Relaxed point defects in InAlSe2 (C2/c)

Each is one defect in a periodic cell, named by the atoms that it adds and removes. Nearby atoms may have rearranged, and its site needn't be the most stable one. Unless it was free, the lattice is the bulk crystal's, which may come from another functional.

One Se vacancy (Al16In16Se31, charge +2), relaxed in r2SCAN:
63
Lattice="0 -10.7645 0 -10.794 0 0.1405 1.8864 0 -15.9378" pbc="T T T"
Se 1.295 -7.351 -14.804
Se -4.107 -1.964 -14.773
Se -6.682 -9.841 -14.664
Se -1.262 -4.463 -14.738
In -0.904 -9.655 -14.495
In -6.208 -4.161 -14.216
In 0.974 -2.285 -14.232
In -4.53 -7.586 -14.141
Al 0.008 -5.959 -13.368
Al -2.7 -3.214 -13.28
Al -5.368 -0.549 -13.309
Al -8.13 -8.627 -13.179
Se -1.485 -7.25 -12.018
Se -6.799 -1.913 -11.96
Se -4.075 -9.902 -11.883
Se -3.999 -4.681 -11.897
Se 1.215 -4.514 -11.881
Se -9.339 -10.162 -11.803
Se -1.274 -1.942 -11.843
Se -6.65 -7.45 -11.7
Al -0.333 -9.017 -11.08
Al -7.668 -5.536 -10.973
Al -5.3 -3.173 -10.578
Al -2.711 -0.564 -10.553
In -1.745 -4.204 -9.775
In -6.361 -10.361 -9.744
In -3.548 -7.498 -9.427
In -9.059 -2.224 -9.353
Se -1.385 -9.857 -9.181
Se -6.742 -4.448 -9.136
Se -4.024 -1.863 -9.046
Se 0.342 -3.381 -6.79
Se -5.059 -8.756 -6.73
Se -2.126 -6.329 -6.69
Se -7.534 -0.948 -6.611
In -5.32 -3.158 -5.984
In -1.894 -1.077 -5.966
In 0.12 -8.559 -5.936
In -7.27 -6.492 -5.904
Al -3.614 -7.546 -5.257
Al -0.876 -4.816 -5.309
Al -6.267 -10.197 -5.244
Al -9.02 -2.163 -5.17
Se -2.276 -3.408 -3.973
Se -7.663 -8.799 -3.891
Se -2.148 -8.819 -3.854
Se 0.431 -6.222 -3.896
Se -4.92 -6.045 -3.907
Se -4.929 -0.849 -3.877
Se -7.558 -3.454 -3.783
Se -10.303 -0.652 -3.81
Al -0.79 -2.141 -2.573
Al -3.572 -10.204 -2.525
Al -6.185 -7.517 -2.499
Al -8.969 -4.82 -2.433
In -2.452 -6.388 -1.88
In -7.888 -1.052 -1.78
In -4.494 -3.172 -1.677
In -9.821 -8.536 -1.541
Se -7.655 -6.282 -1.052
Se -2.284 -0.914 -1.134
Se -4.788 -8.786 -1.024
Se -10.185 -3.386 -0.946

One Se vacancy (Al16In16Se31, charge -2), relaxed in r2SCAN:
63
Lattice="0 -10.7645 0 -10.794 0 0.1405 1.8864 0 -15.9378" pbc="T T T"
Se 1.317 -7.208 -14.811
Se -3.947 -1.974 -14.784
Se -6.685 -9.797 -14.743
Se -0.878 -4.268 -14.339
In -0.736 -9.399 -14.113
In -4.51 -7.499 -14.066
In -5.973 -4.294 -14.147
In 0.805 -1.642 -14.105
Al -5.403 -0.594 -13.434
Al -8.059 -8.511 -13.225
Al -2.592 -3.109 -13.113
Al 0.419 -5.801 -12.939
Se -6.93 -2.054 -12.331
Se -1.361 -7.267 -12.114
Se -4.192 -9.863 -12.025
Se -6.701 -7.063 -11.939
Se -3.984 -4.569 -11.851
Se -9.334 -9.975 -11.825
Se -1.309 -1.638 -11.794
Al -8.531 -5.796 -10.889
Al -5.526 -3.105 -10.701
Al 0.021 -8.59 -10.646
Al -2.87 -0.404 -10.525
In -1.127 -5.185 -9.815
In -6.151 -9.132 -9.702
In 0.995 -2.638 -9.741
In -3.479 -7.147 -9.448
Se -7.122 -4.374 -9.438
Se -1.563 -9.664 -9.18
Se -4.376 -1.672 -9.167
Se -9.524 -7.163 -9.083
Se 0.373 -3.512 -6.751
In -5.711 -3.352 -6.754
Se -4.948 -8.935 -6.565
Se -2.203 -6.452 -6.561
Se -7.59 -1.022 -6.618
In 0.033 -8.517 -6.54
In -7.059 -6.578 -5.905
In -1.894 -0.917 -5.847
Al -0.881 -4.906 -5.294
Al -6.254 -10.375 -5.199
Al -8.992 -2.283 -5.119
Al -3.579 -7.711 -5.032
Se 0.454 -6.344 -3.953
Se -2.301 -3.49 -4.015
Se -7.708 -8.984 -3.907
Se -4.934 -6.206 -3.785
Se -7.513 -3.595 -3.788
Se -4.917 -1.048 -3.844
Se -10.287 -0.794 -3.764
Se -2.103 -9.042 -3.75
Al -0.789 -2.285 -2.587
Al -3.601 -10.359 -2.479
Al -6.241 -7.717 -2.487
Al -8.947 -4.933 -2.481
In -7.295 -0.746 -1.843
In -1.759 -5.857 -1.581
In -4.291 -3.506 -1.553
In -10.02 -8.619 -1.536
Se -7.741 -6.473 -1.097
Se -2.302 -1.116 -1.139
Se -5.011 -9.122 -1.009
Se -10.351 -3.701 -0.969

One Se vacancy (Al16In16Se31, charge -1, atomic moments summing to 0.4 μB), relaxed in r2SCAN:
63
Lattice="0 -10.7645 0 -10.794 0 0.1405 1.8864 0 -15.9378" pbc="T T T"
Se 1.282 -7.286 -14.79
Se -3.945 -1.977 -14.763
Se -6.679 -9.817 -14.721
Se -0.901 -4.285 -14.346
In -0.805 -9.452 -14.091
In -4.54 -7.511 -14.1
In -5.995 -4.299 -14.137
In 0.768 -1.668 -14.09
Al -5.399 -0.613 -13.406
Al -8.087 -8.561 -13.21
Al -2.61 -3.14 -13.099
Al 0.406 -5.832 -12.982
Se -6.952 -2.057 -12.313
Se -1.374 -7.283 -12.091
Se -4.198 -9.872 -11.989
Se -6.723 -7.126 -11.908
Se -9.323 -10.021 -11.751
Se -4.009 -4.603 -11.843
Se -1.306 -1.721 -11.738
Al -8.521 -5.811 -10.892
Al -5.527 -3.119 -10.704
Al 0.013 -8.606 -10.624
Al -2.874 -0.451 -10.512
In -6.413 -9.398 -9.809
In -1.007 -5.127 -9.76
In -3.486 -7.221 -9.544
In -9.598 -2.535 -9.529
Se -7.131 -4.377 -9.432
Se -1.563 -9.7 -9.168
Se -4.414 -1.677 -9.15
Se -9.519 -7.163 -9.07
Se 0.375 -3.459 -6.742
In -5.687 -3.324 -6.696
Se -4.945 -8.879 -6.629
Se -2.165 -6.419 -6.599
Se -7.588 -0.994 -6.625
In 0.018 -8.547 -6.428
In -7.065 -6.525 -5.906
In -1.894 -0.951 -5.863
Al -6.233 -10.326 -5.25
Al -0.865 -4.884 -5.302
Al -3.569 -7.672 -5.085
Al -8.983 -2.245 -5.103
Se -2.285 -3.493 -3.99
Se -7.686 -8.946 -3.936
Se -4.894 -1.013 -3.903
Se -2.097 -8.991 -3.774
Se -10.322 -6.321 -3.811
Se -4.909 -6.174 -3.808
Se -7.495 -3.564 -3.787
Se -10.282 -0.765 -3.745
Al -0.771 -2.269 -2.568
Al -3.583 -10.329 -2.509
Al -6.204 -7.689 -2.508
Al -8.928 -4.901 -2.473
In -7.268 -0.678 -1.815
In -1.794 -5.847 -1.71
In -9.964 -8.648 -1.554
In -4.398 -3.386 -1.585
Se -2.304 -1.081 -1.152
Se -7.706 -6.456 -1.112
Se -4.996 -9.11 -1.018
Se -10.343 -3.696 -0.952

One Al vacancy (Al15In16Se32, charge -3), loosely relaxed in r2SCAN:
63
Lattice="0 -10.7645 0 -10.794 0 0.1405 1.8864 0 -15.9378" pbc="T T T"
Se 1.249 -7.5 -14.868
Se -1.309 -4.5 -14.814
Se -4.055 -1.967 -14.752
Se -6.728 -9.962 -14.636
In 0.972 -2.166 -14.087
In -4.691 -7.484 -13.993
In -0.896 -9.699 -13.908
In -6.625 -4.633 -13.658
Al 0.144 -5.881 -13.453
Al -2.696 -3.261 -13.295
Al -5.337 -0.602 -13.268
Al -8.088 -8.63 -13.155
Se -9.165 -4.39 -12.301
Se -3.85 -9.924 -12.073
Se -1.238 -7.136 -11.959
Se -6.717 -7.189 -11.916
Se -1.181 -1.997 -11.902
Se -3.901 -4.699 -11.8
Se -6.661 -1.904 -11.793
Se -9.354 -10.029 -11.642
Al -2.566 -0.537 -10.613
Al 0.13 -8.448 -10.499
Al -5.194 -3.196 -10.421
In -4.19 -7.748 -9.963
In -1.486 -4.328 -9.898
In -7.219 -9.096 -9.646
In -8.932 -3.085 -9.598
Se -1.479 -9.709 -9.239
Se -3.672 -1.947 -9.06
Se -6.5 -4.454 -8.923
Se -9.355 -7.371 -8.723
Se -4.975 -8.806 -6.691
In 0.031 -8.727 -6.717
Se -2.15 -6.298 -6.708
Se 0.322 -3.343 -6.738
Se -7.604 -0.851 -6.65
In -5.345 -3.1 -6.635
In -7.293 -6.466 -6.004
In -2.01 -0.991 -5.869
Al -0.86 -4.845 -5.305
Al -6.248 -10.219 -5.245
Al -3.573 -7.54 -5.236
Al -9.01 -2.127 -5.166
Se -7.661 -8.832 -3.923
Se -10.221 -6.261 -3.905
Se -4.891 -6.053 -3.884
Se -2.27 -3.487 -3.927
Se -4.861 -0.841 -3.904
Se -2.115 -8.817 -3.827
Se -7.514 -3.436 -3.833
Se -10.299 -0.684 -3.736
Al -0.812 -2.195 -2.555
Al -3.576 -10.171 -2.529
Al -6.196 -7.549 -2.542
Al -8.947 -4.818 -2.522
In -2.619 -6.534 -1.783
In -7.974 -1.228 -1.686
In -9.898 -8.448 -1.647
In -4.526 -3.048 -1.627
Se -2.291 -0.908 -1.153
Se -7.652 -6.278 -1.123
Se -4.806 -8.775 -1.027
Se -10.174 -3.451 -0.967

One Al vacancy (Al15In16Se32, charge -2, atomic moments summing to 0.6 μB), relaxed in r2SCAN:
63
Lattice="0 -10.7645 0 -10.794 0 0.1405 1.8864 0 -15.9378" pbc="T T T"
Se 1.149 -7.417 -14.887
Se -1.376 -4.462 -14.766
Se -6.769 -9.923 -14.679
Se -4.061 -1.871 -14.748
In -4.672 -7.534 -14.014
In -1.093 -9.562 -13.934
In 1.015 -2.007 -13.937
In -6.65 -4.54 -13.701
Al 0.074 -5.829 -13.429
Al -2.759 -3.199 -13.273
Al -5.4 -0.559 -13.27
Al -8.146 -8.56 -13.233
Se -9.207 -4.379 -12.217
Se -3.934 -9.887 -12.014
Se -6.719 -7.173 -12.005
Se 1.376 -9.961 -11.857
Se -1.319 -7.054 -11.901
Se -4.061 -4.608 -11.814
Se -1.232 -1.99 -11.833
Se -6.804 -1.791 -11.816
Al -2.637 -0.512 -10.587
Al 0.064 -8.441 -10.543
Al -5.384 -3.103 -10.441
In -7.054 -9.184 -9.881
In -1.713 -4.229 -9.872
In -3.948 -7.699 -9.808
In -9.269 -4.727 -9.464
Se -1.498 -9.694 -9.215
Se -3.813 -1.909 -9.058
Se -6.634 -4.41 -8.895
Se -9.328 -7.384 -8.79
Se 0.444 -3.372 -6.832
Se -4.908 -8.796 -6.693
Se -2.085 -6.306 -6.724
Se -7.499 -0.86 -6.673
In 0.005 -8.632 -6.53
In -5.405 -3.102 -6.54
In -7.208 -6.504 -5.923
In -2.027 -1.012 -5.88
Al -0.762 -4.833 -5.358
Al -6.169 -10.229 -5.248
Al -3.523 -7.524 -5.228
Al -8.929 -2.128 -5.213
Se -2.191 -3.481 -3.998
Se -7.588 -8.867 -3.9
Se -10.142 -6.256 -3.941
Se -4.867 -6.046 -3.895
Se -4.74 -0.84 -3.931
Se -2.045 -8.766 -3.809
Se -7.453 -3.426 -3.845
Se -10.259 -0.685 -3.822
Al -0.738 -2.192 -2.605
Al -3.474 -10.173 -2.526
Al -6.14 -7.553 -2.529
Al -8.88 -4.817 -2.532
In -9.839 -8.464 -1.652
In -2.601 -6.473 -1.741
In -7.937 -1.209 -1.695
In -4.411 -3.037 -1.6
Se -2.183 -0.91 -1.157
Se -7.603 -6.28 -1.115
Se -4.729 -8.782 -1.038
Se -10.122 -3.445 -1.004

One In vacancy (Al16In15Se32, charge -1), relaxed in r2SCAN:
63
Lattice="0 -10.7645 0 -10.794 0 0.1405 1.8864 0 -15.9378" pbc="T T T"
Se 1.251 -7.369 -14.796
Se -6.877 -10.072 -14.656
Se -1.198 -4.409 -14.702
Se -4.117 -1.983 -14.734
In 1.073 -2.163 -14.154
In -1.137 -9.666 -13.945
In -6.374 -4.37 -13.898
Al 0.062 -5.909 -13.32
Al -2.684 -3.195 -13.258
Al -5.365 -0.537 -13.278
Al -8.119 -8.639 -13.207
Se -3.943 -9.886 -11.993
Se -1.344 -7.281 -11.962
Se 1.407 -10.076 -11.886
Se -6.61 -7.296 -11.915
Se -3.962 -4.709 -11.904
Se 1.414 -4.515 -11.941
Se -1.212 -1.921 -11.856
Se -6.717 -1.913 -11.844
Al 0.107 -8.573 -10.561
Al -2.673 -0.534 -10.559
Al -8.006 -5.973 -10.505
Al -5.236 -3.228 -10.516
In -3.685 -7.647 -9.852
In -1.593 -4.273 -9.853
In -6.94 -9.574 -9.847
In -8.902 -2.264 -9.569
Se -1.425 -9.786 -9.159
Se -6.709 -4.499 -9.102
Se -9.221 -7.362 -8.971
Se -3.829 -1.984 -9.037
Se 0.353 -3.393 -6.819
Se -5.057 -8.771 -6.743
Se -2.158 -6.309 -6.722
Se -7.548 -0.914 -6.642
In 0.023 -8.483 -6.266
In -5.38 -3.129 -6.181
In -1.888 -1.113 -6.033
In -7.285 -6.531 -5.937
Al -3.627 -7.548 -5.272
Al -0.861 -4.834 -5.334
Al -6.256 -10.2 -5.245
Al -9.024 -2.158 -5.204
Se -2.29 -3.45 -4.014
Se -7.677 -8.84 -3.898
Se -2.132 -8.836 -3.915
Se -10.3 -6.248 -3.851
Se -4.915 -6.053 -3.904
Se -4.882 -0.867 -3.93
Se -7.544 -3.442 -3.829
Se -10.318 -0.671 -3.84
Al -3.56 -10.194 -2.566
Al -0.814 -2.176 -2.628
Al -6.187 -7.556 -2.524
Al -8.935 -4.852 -2.495
In -2.568 -6.567 -1.821
In -8.009 -1.141 -1.739
In -4.466 -3.089 -1.614
In -9.764 -8.463 -1.368
Se -2.262 -0.914 -1.181
Se -4.767 -8.793 -1.055
Se -7.627 -6.279 -1.074
Se -10.189 -3.421 -1.024

One interstitial Se atom (Al16In16Se33, charge -2), relaxed in r2SCAN:
65
Lattice="0 -10.7645 0 -10.794 0 0.1405 1.8864 0 -15.9378" pbc="T T T"
Se -2.332 -6.914 -14.677
Se 1.462 -7.189 -14.595
Se -0.813 -3.878 -14.563
Se -4.057 -1.831 -14.624
Se -6.621 -9.764 -14.497
In -5.2 -6.754 -14.332
In -1.361 -9.549 -13.863
In -6.4 -3.849 -13.94
In 1.488 -2.238 -13.85
Al -0.293 -6.022 -13.444
Al -2.562 -2.99 -13.154
Al -5.258 -0.38 -13.123
Al -8.053 -8.556 -12.993
Se -3.869 -4.596 -11.907
Se -3.814 -9.825 -11.783
Se 1.298 -4.587 -11.799
Se -6.58 -1.756 -11.666
Se -9.286 -10.046 -11.586
Se -1.212 -7.25 -11.558
Se -1.125 -1.841 -11.648
Se -6.566 -7.336 -11.542
Al -5.119 -3.176 -10.426
Al 0.255 -8.599 -10.308
Al -8.021 -5.905 -10.341
Al -2.579 -0.512 -10.339
In -1.337 -4.438 -9.862
In -3.614 -7.509 -9.68
In -6.92 -9.703 -9.632
In -8.978 -2.316 -9.594
Se -6.643 -4.422 -9.054
Se -1.296 -9.821 -8.931
Se -3.798 -1.953 -8.875
Se -9.116 -7.331 -8.719
Se -5.05 -8.775 -6.852
Se 0.304 -3.427 -6.916
Se -2.206 -6.337 -6.776
Se -7.573 -1.013 -6.808
In 0.095 -8.571 -6.279
In -5.354 -3.315 -6.21
In -7.197 -6.499 -6.065
In -1.99 -1.069 -6.127
Al -6.294 -10.264 -5.449
Al -0.93 -4.844 -5.423
Al -3.629 -7.595 -5.318
Al -9.045 -2.205 -5.327
Se -7.788 -8.916 -4.182
Se 0.481 -6.265 -4.151
Se -2.186 -9.057 -4.112
Se -2.333 -3.468 -4.087
Se -4.994 -1 -4.146
Se -4.912 -6.164 -3.907
Se -7.571 -3.475 -3.937
Se -10.299 -0.72 -3.929
Al -3.631 -10.406 -2.78
Al -6.333 -7.704 -2.75
Al -0.801 -2.221 -2.733
Al -8.99 -4.853 -2.622
In -7.868 -1.046 -1.99
In -0.187 -8.087 -1.825
In -4.026 -3.541 -1.392
Se -5.005 -9.106 -1.333
Se -7.717 -6.391 -1.324
Se -2.292 -0.984 -1.306
In -3.109 -6.851 -1.226
Se -10.233 -3.495 -1.116

One interstitial Se atom (Al16In16Se33, charge -1, atomic moments summing to 0.6 μB), relaxed in r2SCAN:
65
Lattice="0 -10.7645 0 -10.794 0 0.1405 1.8864 0 -15.9378" pbc="T T T"
Se -3.002 -6.622 -14.765
Se -3.994 -1.844 -14.66
Se 1.478 -7.101 -14.599
In -5.554 -6.954 -14.611
Se -6.613 -9.693 -14.543
Se -0.814 -4.032 -14.514
In -1.57 -9.093 -13.977
In 1.238 -1.906 -13.971
In -6.167 -3.955 -13.881
Al -2.55 -3.042 -13.158
Al -5.198 -0.355 -13.19
Al 0.241 -5.717 -13.133
Al -8.073 -8.506 -13.006
Se -3.805 -9.741 -11.862
Se -3.925 -4.535 -11.857
Se -6.614 -1.715 -11.812
Se -9.342 -9.984 -11.657
Se -1.194 -7.014 -11.723
Se -1.105 -1.828 -11.694
Se -6.503 -7.327 -11.598
Se -9.165 -4.364 -11.629
Al 0.218 -8.446 -10.457
Al -5.162 -3.054 -10.442
Al -2.554 -0.422 -10.44
Al -7.884 -5.865 -10.314
In -7.01 -9.654 -9.653
In -1.553 -4.214 -9.743
In -3.601 -7.495 -9.628
In -8.913 -2.159 -9.434
Se -1.319 -9.661 -9.065
Se -6.591 -4.343 -9
Se -3.804 -1.809 -8.943
Se -9.114 -7.285 -8.806
Se 0.375 -3.525 -6.894
Se -5.016 -8.854 -6.845
Se -2.23 -6.398 -6.747
Se -7.473 -1.168 -6.747
In 0.068 -8.635 -6.32
In -5.238 -3.41 -6.139
In -1.842 -1.152 -6.087
In -7.209 -6.591 -6.012
Al -6.231 -10.357 -5.437
Al -0.91 -4.92 -5.418
Al -3.633 -7.677 -5.279
Al -8.975 -2.331 -5.269
Se -7.771 -9.046 -4.195
Se 0.468 -6.364 -4.15
Se -2.171 -9.136 -4.092
Se -2.284 -3.521 -4.078
Se -4.96 -1.092 -4.095
Se -7.528 -3.632 -3.87
Se -10.233 -0.83 -3.89
Se -4.929 -6.284 -3.818
Al -3.581 -10.5 -2.739
Al -6.329 -7.889 -2.721
Al -0.749 -2.31 -2.682
Al -9.037 -4.947 -2.588
In -7.726 -1.118 -1.991
In -0.358 -8.102 -1.806
Se -7.9 -6.674 -1.378
In -4.046 -3.519 -1.423
Se -4.999 -9.263 -1.284
Se -2.23 -1.054 -1.255
In -3.333 -6.848 -1.099
Se -10.242 -3.618 -1.048

One interstitial Al atom (Al17In16Se32, charge +3), loosely relaxed in r2SCAN:
65
Lattice="0 -10.7645 0 -10.794 0 0.1405 1.8864 0 -15.9378" pbc="T T T"
Se -3.852 -1.739 -14.754
Se -6.588 -9.776 -14.672
Se 1.296 -7.391 -14.738
Se -1.176 -4.444 -14.741
In 1.165 -2.259 -14.465
In -4.462 -7.341 -14.348
In -2.052 -10.638 -14.135
In -6.601 -4.511 -13.717
Al -0.188 -8.89 -13.552
Al 0.128 -5.777 -13.283
Al -2.593 -3.228 -13.243
Al -5.351 -0.476 -13.248
Al -7.891 -8.562 -13.116
Se 1.367 -10.025 -12.054
Se -3.868 -9.819 -12.029
Se -1.271 -7.311 -12.04
Se -6.724 -1.892 -11.975
Se -1.142 -1.797 -11.979
Se -3.929 -4.645 -11.898
Se -9.252 -4.457 -11.82
Se -6.501 -7.28 -11.709
Al -5.246 -3.138 -10.558
Al -2.587 -0.482 -10.575
Al 0.187 -8.539 -10.483
Al -7.964 -5.9 -10.41
In -1.668 -4.046 -9.637
In -6.954 -9.551 -9.336
In -3.54 -7.591 -9.296
In -8.895 -2.253 -9.329
Se -1.302 -9.808 -9.148
Se -6.676 -4.386 -9.07
Se -3.834 -1.869 -9.099
Se -9.191 -7.313 -8.909
Se -5.053 -8.775 -6.755
Se 0.336 -3.372 -6.847
Se -2.155 -6.324 -6.729
Se -7.532 -0.942 -6.644
In 0.045 -8.61 -6.153
In -5.327 -3.186 -6.143
In -1.988 -1.052 -5.961
In -7.384 -6.367 -5.832
Al -0.852 -4.828 -5.365
Al -6.247 -10.23 -5.255
Al -3.635 -7.528 -5.264
Al -9.044 -2.158 -5.21
Se -2.27 -3.475 -3.997
Se 0.464 -0.682 -3.961
Se -7.654 -8.852 -3.912
Se -2.166 -8.832 -3.89
Se -10.267 -6.246 -3.896
Se -4.868 -0.86 -3.912
Se -4.914 -6.085 -3.844
Se -7.549 -3.448 -3.84
Al -0.811 -2.193 -2.59
Al -3.546 -10.219 -2.511
Al -6.201 -7.594 -2.48
Al -8.945 -4.845 -2.487
In -2.427 -6.424 -1.942
In -4.558 -3.243 -1.896
In -7.91 -1.074 -1.854
In -9.944 -8.613 -1.817
Se -7.699 -6.343 -1.087
Se -2.268 -0.942 -1.126
Se -4.759 -8.818 -0.984
Se -10.174 -3.433 -0.994

One interstitial In atom (Al16In17Se32, charge +3), loosely relaxed in r2SCAN:
65
Lattice="0 -10.7645 0 -10.794 0 0.1405 1.8864 0 -15.9378" pbc="T T T"
In -7.543 -5.409 -15.229
Se 1.437 -7.21 -14.82
Se -6.581 -9.812 -14.659
Se -1.2 -4.397 -14.719
Se -4.137 -2.01 -14.67
In 0.936 -2.071 -14.173
In -4.304 -7.668 -14.099
In -1.315 -9.972 -13.819
In -5.921 -3.807 -13.625
Al 0.049 -5.841 -13.279
Al -7.992 -8.604 -13.154
Al -2.602 -3.208 -13.205
Al -5.328 -0.46 -13.213
Se -1.369 -7.314 -12.098
Se 1.388 -10.053 -12.049
Se -3.936 -9.89 -11.851
Se -4.031 -4.701 -11.926
Se -6.723 -1.915 -11.883
Se -6.569 -7.298 -11.763
Se -9.364 -4.458 -11.811
Se -1.173 -1.926 -11.805
Al 0.106 -8.553 -10.674
Al -8.026 -5.904 -10.483
Al -2.614 -0.558 -10.468
Al -5.246 -3.21 -10.417
In -7.167 -9.549 -9.643
In -1.465 -4.315 -9.626
In -3.565 -7.613 -9.498
In -8.965 -2.226 -9.386
Se -1.321 -9.784 -9.173
Se -9.297 -7.323 -9.024
Se -6.757 -4.444 -9.045
Se -3.785 -2.019 -8.988
Se 0.262 -3.379 -6.863
Se -5.077 -8.786 -6.796
Se -2.175 -6.354 -6.727
Se -7.605 -0.901 -6.705
In -0.005 -8.587 -6.447
In -5.351 -3.181 -6.275
In -7.406 -6.488 -5.977
In -1.954 -1.09 -5.988
Al -0.872 -4.874 -5.359
Al -6.278 -10.224 -5.324
Al -3.677 -7.572 -5.298
Al -9.063 -2.155 -5.274
Se -2.334 -3.557 -4
Se -7.517 -3.439 -3.998
Se -4.907 -0.889 -3.983
Se -7.732 -8.953 -3.886
Se -2.197 -8.872 -3.903
Se -10.235 -6.287 -3.936
Se -4.994 -6.144 -3.88
Se 0.44 -0.779 -3.916
Al -8.888 -4.815 -2.669
Al -3.59 -10.273 -2.552
Al -0.921 -2.255 -2.611
Al -6.243 -7.69 -2.529
In -10.352 -8.844 -2.075
In -7.542 -0.895 -1.99
In -2.695 -6.544 -1.858
In -4.616 -3.254 -1.839
Se -2.323 -0.997 -1.156
Se -7.52 -6.087 -1.139
Se -10.093 -3.459 -1.067
Se -4.852 -8.901 -1.036

One interstitial In atom (Al16In17Se32, charge +1), relaxed in r2SCAN:
65
Lattice="0 -10.7645 0 -10.794 0 0.1405 1.8864 0 -15.9378" pbc="T T T"
Se 1.174 -7.396 -14.922
Se -4.288 -2.042 -14.879
Se -1.393 -4.533 -14.84
Se -6.797 -9.9 -14.732
In 0.85 -2.323 -14.264
In -1.014 -9.768 -14.223
In -4.49 -7.713 -14.158
In -6.395 -4.419 -14.162
Al -0.106 -6.011 -13.454
Al -2.86 -3.271 -13.409
Al -5.523 -0.636 -13.367
Al -8.23 -8.638 -13.283
Se -1.511 -7.448 -12.153
Se 1.31 -10.174 -12.077
Se -6.925 -2.122 -12.116
Se -4.313 -9.922 -11.96
Se -4.08 -4.805 -12.026
Se 1.064 -4.561 -11.954
Se -1.45 -1.946 -12.013
Se -6.809 -7.303 -11.897
Al -0.017 -8.694 -10.746
Al -5.405 -3.32 -10.684
Al -2.904 -0.569 -10.702
Al -8.261 -5.963 -10.561
In -1.567 -4.635 -10.23
In -7.103 -9.611 -9.895
In -8.706 -2.031 -9.638
In -3.49 -7.519 -9.523
Se -1.54 -9.888 -9.302
Se -6.914 -4.483 -9.217
Se -4.161 -1.939 -9.189
Se -9.447 -7.435 -9.099
In -0.973 -2.168 -8.391
Se -4.967 -8.761 -6.84
Se -2.006 -6.344 -6.727
Se -7.483 -0.971 -6.652
Se -9.936 -3.795 -6.567
In -5.491 -3.315 -6.355
In 0.315 -8.407 -6.248
In -7.178 -6.549 -5.952
In -2.08 -0.834 -5.732
Al -6.141 -10.23 -5.347
Al -3.526 -7.573 -5.333
Al -0.712 -4.898 -5.301
Al -8.863 -2.225 -5.134
Se -2.169 -3.458 -4.095
Se -4.684 -0.897 -4.106
Se -7.553 -8.897 -3.964
Se -2.046 -8.924 -4.001
Se -4.813 -6.087 -3.955
Se -10.27 -0.726 -3.913
Se -10.248 -6.31 -3.715
Se -7.385 -3.415 -3.665
Al -3.47 -10.247 -2.597
Al -6.092 -7.588 -2.589
Al -0.728 -2.21 -2.648
Al -8.846 -4.859 -2.448
In -2.413 -6.524 -1.873
In -4.433 -3.21 -1.795
In -8.002 -1.102 -1.664
In -9.753 -8.614 -1.605
Se -2.183 -0.948 -1.214
Se -4.695 -8.846 -1.117
Se -7.541 -6.366 -1.11
Se -10.127 -3.429 -0.992

One interstitial In atom (Al16In17Se32, charge +2, atomic moments summing to 0.6 μB), relaxed in r2SCAN:
65
Lattice="0 -10.7645 0 -10.794 0 0.1405 1.8864 0 -15.9378" pbc="T T T"
Se 1.198 -7.37 -14.894
Se -4.288 -2.055 -14.86
Se -1.394 -4.552 -14.83
Se -6.752 -9.863 -14.73
In 0.874 -2.317 -14.354
In -1.003 -9.716 -14.165
In -4.455 -7.69 -14.193
In -6.341 -4.433 -14.115
Al -0.1 -6.012 -13.429
Al -2.836 -3.259 -13.4
Al -5.503 -0.614 -13.359
Al -8.185 -8.607 -13.269
Se 1.359 -10.153 -12.07
Se -1.467 -7.411 -12.053
Se -6.88 -2.106 -12.087
Se -1.412 -1.874 -12.072
Se -4.251 -9.885 -11.993
Se 1.11 -4.542 -11.956
Se -6.758 -7.259 -11.893
Se -3.945 -4.746 -11.86
Al 0.05 -8.69 -10.704
Al -2.86 -0.529 -10.719
Al -5.367 -3.26 -10.616
Al -8.207 -5.948 -10.535
In -1.385 -4.31 -10.294
In -7.048 -9.623 -9.886
In -8.848 -2.136 -9.709
In -3.579 -7.633 -9.566
Se -1.455 -9.953 -9.268
Se -6.902 -4.438 -9.187
Se -4.146 -1.809 -9.152
Se -9.383 -7.418 -9.073
In -1.214 -2.112 -8.158
Se -5.039 -8.759 -6.875
Se -2.05 -6.342 -6.791
Se 0.743 -3.772 -6.765
Se -7.504 -1.025 -6.713
In 0.368 -8.352 -6.285
In -5.533 -3.413 -6.308
In -7.173 -6.581 -5.963
In -2.121 -0.9 -5.588
Al -6.188 -10.272 -5.405
Al -3.549 -7.595 -5.394
Al -0.779 -4.927 -5.327
Al -8.898 -2.243 -5.186
Se -4.689 -0.926 -4.165
Se -2.078 -9.024 -4.117
Se -2.2 -3.47 -4.079
Se 0.466 -0.759 -4.105
Se -7.574 -8.942 -3.988
Se -4.807 -6.136 -3.962
Se -10.306 -6.316 -3.732
Se -7.43 -3.434 -3.71
Al -3.493 -10.271 -2.625
Al -6.118 -7.624 -2.614
Al -0.734 -2.236 -2.634
Al -8.869 -4.888 -2.475
In -2.443 -6.61 -1.845
In -4.447 -3.178 -1.732
In -8.022 -1.126 -1.665
In -9.762 -8.623 -1.602
Se -2.194 -0.951 -1.227
Se -4.721 -8.888 -1.146
Se -7.573 -6.401 -1.139
Se -10.115 -3.442 -0.995
